Relaxed structures: BaVNiP2

In BaVNiP2, every P atom was replaced by As or Sb. Each began in the structure of BaVNiP2, and the atoms and the lattice relaxed within its symmetry.

BaVNiSb2 (I-4m2), spin-polarized, relaxed in PBEsol:
{"group": "I-4m2", "cell": {"a": 4.234, "c": 13.403}, "sites": [["Ba", "2a", 0, 0, 0], ["Ni", "2d", 0, 0.5, 0.75], ["Sb", "4e", 0, 0, 0.3593], ["V", "2c", 0, 0.5, 0.25]]}

BaVNiAs2 (I-4m2), held on the lattice of BaVNiP2, spin-polarized, relaxed in r2SCAN:
{"group": "I-4m2", "cell": {"a": 3.904, "c": 12.783}, "sites": [["As", "4e", 0, 0, 0.3566], ["Ba", "2a", 0, 0, 0], ["Ni", "2d", 0, 0.5, 0.75], ["V", "2c", 0, 0.5, 0.25]]}

BaVNiAs2 (I-4m2), held on the lattice of BaVNiP2, spin-polarized, relaxed in PBEsol:
{"group": "I-4m2", "cell": {"a": 3.86, "c": 12.511}, "sites": [["As", "4e", 0, 0, 0.3588], ["Ba", "2a", 0, 0, 0], ["Ni", "2d", 0, 0.5, 0.75], ["V", "2c", 0, 0.5, 0.25]]}
